Relaxed structures: Immm V3B4(110) on Fm-3m Cu(100)

3 cells of V3B4(110) on 13 of Cu(100), with [3-31] along [015]; the film is strained by +1.3% and −2.1% in the plane and +0.4% along its normal. The learned potential PET-MAD placed the film on the substrate, for up to three pairs of terminations. DFT then relaxed up to 6 Å on each side of the interface, with the rest of the substrate held and the rest of the film rigid, and the same atoms of each slab alone.

The interface (60 B, 91 Cu and 45 V atoms), relaxed in r2SCAN+rVV10:
196
Lattice="-7.5718 -5.0479 0 5.0479 -7.5718 0 0 0 35.84" pbc="T T F"
Cu -2.524 -10.097 6.96
Cu 0 -10.097 6.96
Cu -5.048 -7.573 6.96
Cu -2.524 -7.573 6.96
Cu 0 -7.573 6.96
Cu 2.524 -7.573 6.96
Cu -5.048 -5.049 6.96
Cu -2.524 -5.049 6.96
Cu 0 -5.049 6.96
Cu 2.524 -5.049 6.96
Cu -2.524 -2.525 6.96
Cu 0 -2.525 6.96
Cu 0 -0.001 6.96
Cu -1.263 -11.359 8.678
Cu -3.787 -8.835 8.678
Cu -1.263 -8.835 8.678
Cu 1.261 -8.835 8.678
Cu -6.31 -6.311 8.678
Cu -3.787 -6.311 8.678
Cu -1.263 -6.311 8.678
Cu 1.261 -6.311 8.678
Cu 3.785 -6.311 8.678
Cu -3.787 -3.787 8.678
Cu -1.263 -3.787 8.678
Cu 1.261 -3.787 8.678
Cu -1.263 -1.263 8.678
Cu -2.523 -10.095 10.455
Cu 0.001 -10.095 10.455
Cu -5.047 -7.571 10.455
Cu -2.523 -7.571 10.455
Cu 0.001 -7.571 10.455
Cu 2.525 -7.571 10.455
Cu -7.571 -5.047 10.455
Cu -5.047 -5.047 10.455
Cu -2.523 -5.047 10.455
Cu 0.001 -5.047 10.455
Cu 2.525 -5.047 10.455
Cu -2.523 -2.523 10.455
Cu 0.001 -2.523 10.455
Cu -1.262 -11.358 12.209
Cu -3.786 -8.834 12.209
Cu -1.262 -8.834 12.209
Cu 1.262 -8.834 12.209
Cu -6.31 -6.31 12.209
Cu -3.786 -6.31 12.209
Cu -1.262 -6.31 12.209
Cu 1.262 -6.31 12.209
Cu 3.786 -6.31 12.209
Cu -3.786 -3.786 12.209
Cu -1.262 -3.786 12.209
Cu 1.262 -3.786 12.209
Cu -1.262 -1.262 12.209
Cu -2.548 -10.077 13.972
Cu 0.006 -10.081 13.954
Cu -5.041 -7.583 14.033
Cu -2.561 -7.573 13.966
Cu 0.024 -7.568 13.992
Cu 2.51 -7.573 14
Cu 5.022 -7.573 13.959
Cu -5.04 -5.071 13.954
Cu -2.551 -5.061 13.989
Cu 0.039 -5.076 13.98
Cu 2.515 -5.025 13.975
Cu -2.524 -2.514 13.983
Cu 0.057 -2.511 13.988
Cu -1.292 -11.368 15.619
Cu -1.177 -3.81 15.603
Cu -1.24 -8.8 15.664
Cu -1.344 -6.35 15.702
Cu 3.707 -6.223 15.739
Cu -3.846 -3.761 15.706
Cu -1.237 -1.238 15.713
Cu -3.761 -8.866 15.835
Cu 1.302 -6.32 15.789
Cu -6.259 -6.232 15.781
Cu 1.258 -8.906 15.861
Cu -3.871 -6.361 15.869
Cu 1.354 -3.811 15.874
Cu 4.896 -7.361 17.386
Cu -0.176 -5.112 17.366
Cu -2.673 -4.976 17.396
Cu -2.131 -2.704 17.396
Cu -2.496 -7.665 17.518
Cu 0.052 -7.522 17.529
Cu 0.26 -2.34 17.522
Cu -1.364 -10.105 17.584
Cu 2.505 -7.755 17.639
Cu -5.116 -4.734 17.684
Cu -4.949 -8.011 17.951
Cu 2.039 -5.425 18.363
Cu 0.972 -9.678 18.497
B 3.525 -6.99 19.338
B 0.028 -6.291 19.349
V -3.022 -10.021 19.425
B -3.273 -7.845 19.431
B -2.393 -3.66 19.358
B 0.911 -2.109 19.45
B -0.805 -10.557 19.473
V -1.065 -8.291 19.549
V -2.135 -5.896 19.489
V -0.177 -4.01 19.481
V -1.305 -1.616 19.48
V -6.892 -4.896 19.553
B -3.913 -6.612 20.436
B -5.555 -6.279 20.413
B 2.808 -5.776 20.39
B 1.142 -5.443 20.407
B -3.075 -2.429 20.422
B 0.301 -9.667 20.483
V -5.173 -8.557 20.542
V 1.558 -7.712 20.492
V -4.329 -4.374 20.527
B -3.663 -9.998 21.527
V 4.129 -7.163 21.521
V -0.593 -6.223 21.537
B 0.459 -4.263 21.549
V -1.758 -3.803 21.53
B -1.981 -1.585 21.541
V -1.452 -10.437 21.561
B -0.38 -8.466 21.574
V -2.596 -8.018 21.557
B -2.816 -5.797 21.56
B -6.267 -5.117 21.581
V 0.238 -2.018 21.561
V 1.132 -9.883 22.597
B -4.348 -8.793 22.601
B 2.384 -7.944 22.59
B 0.722 -7.609 22.601
V -4.754 -6.518 22.608
V 1.971 -5.673 22.588
B -3.501 -4.583 22.604
B -5.168 -4.25 22.608
B 1.558 -3.408 22.604
B -0.82 -10.62 23.673
V -3.032 -10.176 23.666
V -1.028 -8.384 23.679
B -3.239 -7.951 23.672
B 3.492 -7.104 23.662
B 0.021 -6.41 23.666
V -2.186 -5.965 23.675
V -6.918 -5.02 23.683
V -0.186 -4.182 23.672
B -2.394 -3.74 23.665
B 0.861 -2.208 23.674
V -1.348 -1.757 23.666
B 0.29 -9.78 24.725
V 1.541 -7.841 24.716
B -3.939 -6.746 24.725
B -5.599 -6.415 24.725
B 2.792 -5.905 24.725
B 1.131 -5.573 24.725
V -4.348 -4.476 24.716
V 2.382 -3.635 24.716
B -3.098 -2.539 24.725
V -1.463 -10.552 25.8
B -3.677 -10.112 25.789
B -0.406 -8.579 25.789
V -2.618 -8.133 25.8
V 4.112 -7.291 25.8
V -0.621 -6.346 25.8
B -2.836 -5.905 25.789
B -6.295 -5.214 25.789
B 0.435 -4.373 25.789
V -1.777 -3.926 25.8
V 0.22 -2.139 25.8
B -1.995 -1.698 25.789
V 1.105 -10.019 26.803
B -4.361 -8.9 26.845
B 2.37 -8.059 26.845
B 0.691 -7.723 26.845
V -4.784 -6.654 26.803
V 1.946 -5.813 26.803
B -3.52 -4.694 26.845
B -5.198 -4.357 26.845
B 1.532 -3.516 26.845
V -3.081 -10.326 27.864
V -1.038 -8.549 27.862
V -2.24 -6.12 27.864
V -6.927 -5.183 27.862
V -0.196 -4.342 27.862
V -1.398 -1.913 27.864
B -0.871 -10.762 28.038
B -3.246 -8.099 28.041
B 3.485 -7.258 28.041
B -0.03 -6.555 28.038
B -2.404 -3.892 28.041
B 0.812 -2.349 28.038
V 1.503 -8.02 28.802
V -4.386 -4.655 28.802
V 2.345 -3.813 28.802
B 0.293 -9.884 28.939
B -3.981 -6.841 28.939
B -5.596 -6.519 28.939
B 2.749 -5.999 28.939
B 1.135 -5.677 28.939
B -3.14 -2.634 28.939

The strained slab of Immm V3B4(110) alone (60 B and 45 V atoms), relaxed in r2SCAN+rVV10:
105
Lattice="-7.5718 -5.0479 0 5.0479 -7.5718 0 0 0 23.04" pbc="T T F"
B -0.865 -10.511 6.765
V -2.976 -10.03 6.835
V -1.022 -8.233 6.835
B -3.155 -7.865 6.765
B 3.575 -7.024 6.765
B -0.024 -6.304 6.765
V -2.135 -5.824 6.835
V -6.911 -4.868 6.835
V -0.181 -4.026 6.835
B -2.314 -3.659 6.765
B 0.817 -2.098 6.765
V -1.294 -1.617 6.835
B 0.32 -9.653 7.668
B -3.92 -6.617 7.667
B -5.569 -6.287 7.669
B 2.81 -5.776 7.667
B 1.161 -5.446 7.668
B -3.079 -2.41 7.667
V -5.164 -8.549 7.845
V 1.567 -7.707 7.845
V -4.323 -4.342 7.845
V -1.446 -10.429 8.89
B -3.674 -10.004 8.873
B -0.368 -8.478 8.873
V -2.588 -8.013 8.889
V 4.143 -7.172 8.889
V -0.605 -6.222 8.89
B -2.833 -5.798 8.873
B -6.257 -5.113 8.873
B 0.473 -4.272 8.873
V -1.747 -3.806 8.889
V 0.236 -2.016 8.89
B -1.992 -1.591 8.873
V 1.133 -9.877 9.922
B -4.347 -8.784 9.921
B 2.383 -7.943 9.921
B 0.722 -7.611 9.921
V -4.756 -6.511 9.922
V 1.974 -5.67 9.922
B -3.506 -4.578 9.921
B -5.167 -4.246 9.921
B 1.564 -3.404 9.921
B -0.818 -10.621 10.997
V -3.029 -10.174 10.999
V -1.029 -8.387 10.998
B -3.241 -7.949 10.997
B 3.489 -7.107 10.997
B 0.023 -6.414 10.997
V -2.188 -5.967 10.999
V -6.918 -5.022 10.998
V -0.188 -4.18 10.998
B -2.4 -3.742 10.997
B 0.864 -2.208 10.997
V -1.346 -1.761 10.999
B 0.289 -9.78 12.049
V 1.54 -7.841 12.04
B -3.94 -6.746 12.049
B -5.601 -6.415 12.049
B 2.791 -5.905 12.049
B 1.13 -5.573 12.049
V -4.349 -4.476 12.04
V 2.381 -3.635 12.04
B -3.099 -2.539 12.049
V -1.464 -10.552 13.124
B -3.678 -10.112 13.112
B -0.407 -8.579 13.112
V -2.619 -8.133 13.124
V 4.111 -7.291 13.124
V -0.622 -6.346 13.124
B -2.837 -5.905 13.112
B -6.296 -5.214 13.112
B 0.435 -4.373 13.112
V -1.778 -3.926 13.124
V 0.219 -2.139 13.124
B -1.996 -1.698 13.112
V 1.104 -10.019 14.127
V -4.785 -6.654 14.127
V 1.945 -5.813 14.127
B -4.362 -8.9 14.169
B 2.369 -8.059 14.169
B 0.69 -7.723 14.169
B -3.521 -4.694 14.169
B -5.199 -4.357 14.169
B 1.531 -3.516 14.169
V -3.082 -10.326 15.188
V -1.039 -8.549 15.186
V -2.241 -6.12 15.188
V -6.928 -5.183 15.186
V -0.197 -4.342 15.186
V -1.399 -1.913 15.188
B -0.872 -10.762 15.362
B -3.247 -8.099 15.364
B 3.484 -7.258 15.364
B -0.031 -6.555 15.362
B -2.405 -3.892 15.364
B 0.811 -2.349 15.362
V 1.502 -8.02 16.125
V -4.387 -4.655 16.125
V 2.344 -3.813 16.125
B 0.292 -9.884 16.263
B -3.982 -6.841 16.263
B -5.597 -6.519 16.263
B 2.748 -5.999 16.263
B 1.134 -5.677 16.263
B -3.141 -2.634 16.263

The interface (60 B, 91 Cu and 45 V atoms), relaxed in r2SCAN+rVV10:
196
Lattice="-7.5718 -5.0479 0 5.0479 -7.5718 0 0 0 35.84" pbc="T T F"
Cu -2.524 -10.097 7.12
Cu 0 -10.097 7.12
Cu -5.048 -7.573 7.12
Cu -2.524 -7.573 7.12
Cu 0 -7.573 7.12
Cu 2.524 -7.573 7.12
Cu -5.048 -5.049 7.12
Cu -2.524 -5.049 7.12
Cu 0 -5.049 7.12
Cu 2.524 -5.049 7.12
Cu -2.524 -2.525 7.12
Cu 0 -2.525 7.12
Cu 0 -0.001 7.12
Cu -1.263 -11.359 8.838
Cu -3.787 -8.835 8.838
Cu -1.263 -8.835 8.838
Cu 1.261 -8.835 8.838
Cu -6.31 -6.311 8.838
Cu -3.787 -6.311 8.838
Cu -1.263 -6.311 8.838
Cu 1.261 -6.311 8.838
Cu 3.785 -6.311 8.838
Cu -3.787 -3.787 8.838
Cu -1.263 -3.787 8.838
Cu 1.261 -3.787 8.838
Cu -1.263 -1.263 8.838
Cu -2.523 -10.095 10.616
Cu 0.001 -10.095 10.616
Cu -5.047 -7.571 10.616
Cu -2.523 -7.571 10.616
Cu 0.001 -7.571 10.616
Cu 2.525 -7.571 10.616
Cu -7.571 -5.047 10.616
Cu -5.047 -5.047 10.616
Cu -2.523 -5.047 10.616
Cu 0.001 -5.047 10.616
Cu 2.525 -5.047 10.616
Cu -2.523 -2.523 10.616
Cu 0.001 -2.523 10.616
Cu -1.262 -11.358 12.37
Cu -3.786 -8.834 12.37
Cu -1.262 -8.834 12.37
Cu 1.262 -8.834 12.37
Cu -6.31 -6.31 12.37
Cu -3.786 -6.31 12.37
Cu -1.262 -6.31 12.37
Cu 1.262 -6.31 12.37
Cu 3.786 -6.31 12.37
Cu -3.786 -3.786 12.37
Cu -1.262 -3.786 12.37
Cu 1.262 -3.786 12.37
Cu -1.262 -1.262 12.37
Cu -2.511 -10.101 14.135
Cu -5.053 -7.617 14.109
Cu 0.017 -7.612 14.146
Cu 5.036 -7.561 14.106
Cu 2.506 -7.525 14.139
Cu 0.055 -5.075 14.072
Cu 0.064 -2.478 14.088
Cu -0.027 -10.091 14.186
Cu -2.484 -7.622 14.18
Cu -2.586 -5.056 14.17
Cu -5.078 -5.022 14.168
Cu 2.534 -5.045 14.164
Cu -2.595 -2.505 14.167
Cu -1.144 -3.753 15.606
Cu -3.925 -6.414 15.785
Cu -1.166 -6.343 15.816
Cu -1.217 -1.189 15.807
Cu -1.448 -11.421 15.877
Cu -3.662 -8.946 15.92
Cu 1.303 -8.721 15.921
Cu -6.292 -6.39 15.987
Cu 3.702 -6.272 15.977
Cu 1.198 -6.209 15.989
Cu 1.316 -3.79 15.989
Cu -1.1 -8.997 16.25
Cu -4.28 -3.432 16.377
Cu -2.674 -4.933 17.005
Cu -2.506 -7.398 17.439
Cu -2.039 -2.602 17.44
Cu 2.368 -7.477 17.636
Cu 0.026 -0.12 17.586
Cu -4.831 -7.895 17.692
Cu -0.36 -4.701 17.666
Cu -4.871 -5.501 18.133
Cu -1.065 -10.805 18.238
Cu -0.148 -7.063 18.176
Cu 1.945 -5.072 18.191
Cu 0.496 -2.442 18.21
Cu 0.894 -9.334 18.323
B -3.586 -7.224 19.24
B 3.174 -6.411 19.235
B -1.109 -3.386 19.236
B -2.769 -11.725 19.28
B -1.923 -7.602 19.329
B -2.764 -3.067 19.312
V -3.178 -9.463 19.356
V -2.33 -5.3 19.393
V -1.494 -1.091 19.449
B -4.308 -5.998 20.227
B -1.645 -10.902 20.272
B 1.602 -9.395 20.308
V -5.334 -8.002 20.329
V 1.42 -7.168 20.326
B -0.794 -6.711 20.263
V -6.525 -5.572 20.318
B 2.441 -5.183 20.251
V 0.229 -4.743 20.337
B 0.021 -2.522 20.283
V -0.623 -8.938 20.365
V -4.487 -3.791 20.355
B -2.364 -9.719 21.378
B -4.03 -9.389 21.363
B 2.707 -8.55 21.407
V -2.775 -7.434 21.392
V 3.963 -6.594 21.392
B -1.509 -5.519 21.384
B -3.186 -5.188 21.38
V -1.916 -3.24 21.4
B -0.669 -1.318 21.4
V -1.048 -11.103 22.433
V 0.962 -9.32 22.442
B -1.265 -8.874 22.445
B -4.717 -8.185 22.429
B 2.014 -7.338 22.44
V -0.206 -6.897 22.435
V -4.921 -5.956 22.43
B -7.139 -5.509 22.436
V 1.81 -5.113 22.432
B -0.41 -4.672 22.44
B -3.872 -3.982 22.444
V 0.64 -2.692 22.44
B -2.79 -11.876 23.503
V -3.203 -9.604 23.51
B -1.952 -7.669 23.505
B -3.613 -7.339 23.502
B 3.121 -6.495 23.504
V -2.359 -5.399 23.512
B -1.108 -3.466 23.505
B -2.768 -3.134 23.506
V -1.516 -1.189 23.516
B -1.684 -11.034 24.56
B 1.581 -9.501 24.56
V -0.632 -9.059 24.561
V -5.361 -8.114 24.56
V 1.369 -7.273 24.56
B -0.843 -6.827 24.56
B -4.309 -6.135 24.56
V -6.521 -5.693 24.561
B 2.422 -5.294 24.56
V 0.21 -4.852 24.561
V -4.52 -3.907 24.56
B -0.001 -2.621 24.56
B -2.384 -9.838 25.627
B -4.043 -9.506 25.626
B 2.687 -8.665 25.626
V -2.792 -7.565 25.626
V 3.938 -6.724 25.626
B -1.543 -5.631 25.627
B -3.202 -5.3 25.626
V -1.951 -3.358 25.626
B -0.701 -1.425 25.627
V -1.054 -11.224 26.661
V 0.926 -9.434 26.66
B -1.299 -8.971 26.68
B -4.712 -8.29 26.68
B 2.018 -7.449 26.68
V -0.213 -7.018 26.661
V -4.963 -6.069 26.66
B -7.188 -5.606 26.68
V 1.768 -5.227 26.66
B -0.458 -4.764 26.68
B -3.871 -4.083 26.68
V 0.629 -2.811 26.661
V -3.23 -9.755 27.69
V -2.389 -5.548 27.69
V -1.548 -1.342 27.69
B -2.823 -12.002 27.876
B -1.982 -7.796 27.876
B -3.631 -7.465 27.869
B 3.1 -6.623 27.869
B -1.141 -3.589 27.876
B -2.789 -3.258 27.869
V -0.628 -9.212 28.699
V -5.421 -8.259 28.699
V 1.31 -7.418 28.699
V -6.517 -5.847 28.699
V 0.213 -5.006 28.699
V -4.579 -4.053 28.699
B -1.649 -11.136 28.781
B 1.514 -9.583 28.781
B -0.807 -6.929 28.781
B -4.376 -6.218 28.781
B 2.355 -5.377 28.781
B 0.034 -2.723 28.781

The strained slab of Immm V3B4(110) alone (60 B and 45 V atoms), relaxed in r2SCAN+rVV10:
105
Lattice="-7.5718 -5.0479 0 5.0479 -7.5718 0 0 0 23.04" pbc="T T F"
B -2.79 -11.778 6.76
B -1.948 -7.572 6.76
B -3.56 -7.249 6.76
B 3.17 -6.408 6.76
B -1.107 -3.365 6.76
B -2.719 -3.042 6.76
V -3.161 -9.445 6.909
V -2.32 -5.238 6.909
V -1.479 -1.032 6.909
B -1.612 -10.908 7.641
B 1.576 -9.358 7.641
B -0.771 -6.702 7.641
B -4.313 -5.993 7.641
B 2.417 -5.152 7.641
B 0.071 -2.495 7.641
V -0.623 -8.925 7.842
V -5.304 -7.989 7.842
V 1.426 -7.147 7.842
V -6.512 -5.56 7.842
V 0.218 -4.719 7.842
V -4.463 -3.782 7.842
B -2.344 -9.731 8.857
B -4.026 -9.395 8.857
B 2.704 -8.553 8.857
V -2.76 -7.438 8.903
V 3.97 -6.597 8.903
B -1.502 -5.525 8.857
B -3.185 -5.188 8.857
V -1.919 -3.232 8.903
B -0.661 -1.318 8.857
V -1.041 -11.101 9.911
V 0.975 -9.317 9.911
B -1.254 -8.875 9.926
B -4.703 -8.185 9.926
B 2.028 -7.344 9.926
V -0.2 -6.894 9.911
V -4.914 -5.952 9.911
B -7.143 -5.51 9.926
V 1.816 -5.11 9.911
B -0.413 -4.668 9.926
B -3.861 -3.979 9.926
V 0.641 -2.688 9.911
B -2.783 -11.879 10.992
V -3.193 -9.602 10.986
B -1.942 -7.672 10.992
B -3.605 -7.34 10.992
B 3.125 -6.499 10.992
V -2.352 -5.396 10.986
B -1.101 -3.466 10.992
B -2.764 -3.133 10.992
V -1.51 -1.189 10.986
B -1.678 -11.035 12.042
B 1.587 -9.502 12.042
V -0.625 -9.06 12.042
V -5.355 -8.116 12.042
V 1.376 -7.274 12.042
B -0.836 -6.829 12.042
B -4.302 -6.137 12.042
V -6.514 -5.695 12.042
B 2.428 -5.296 12.042
V 0.216 -4.854 12.042
V -4.513 -3.909 12.042
B 0.005 -2.622 12.042
B -2.378 -9.84 13.108
B -4.037 -9.508 13.107
B 2.694 -8.667 13.107
V -2.786 -7.567 13.107
V 3.945 -6.725 13.107
B -1.536 -5.633 13.108
B -3.196 -5.301 13.107
V -1.944 -3.36 13.107
B -0.695 -1.427 13.108
V -1.048 -11.226 14.142
V 0.933 -9.435 14.141
V -0.206 -7.019 14.142
V -4.956 -6.07 14.141
V 1.774 -5.229 14.141
V 0.635 -2.813 14.142
B -1.293 -8.973 14.161
B -4.706 -8.292 14.161
B 2.025 -7.45 14.161
B -7.182 -5.607 14.161
B -0.451 -4.766 14.161
B -3.865 -4.085 14.161
V -3.224 -9.757 15.171
V -2.383 -5.55 15.171
V -1.542 -1.343 15.171
B -2.817 -12.004 15.358
B -1.976 -7.797 15.358
B -3.624 -7.466 15.351
B 3.106 -6.625 15.351
B -1.134 -3.591 15.358
B -2.783 -3.26 15.351
V -0.622 -9.214 16.181
V -5.414 -8.261 16.18
V 1.316 -7.42 16.18
V -6.511 -5.849 16.181
V 0.22 -5.007 16.181
V -4.573 -4.054 16.18
B -1.642 -11.137 16.262
B 1.52 -9.585 16.263
B -0.801 -6.931 16.262
B -4.369 -6.22 16.263
B 2.361 -5.378 16.263
B 0.04 -2.724 16.262
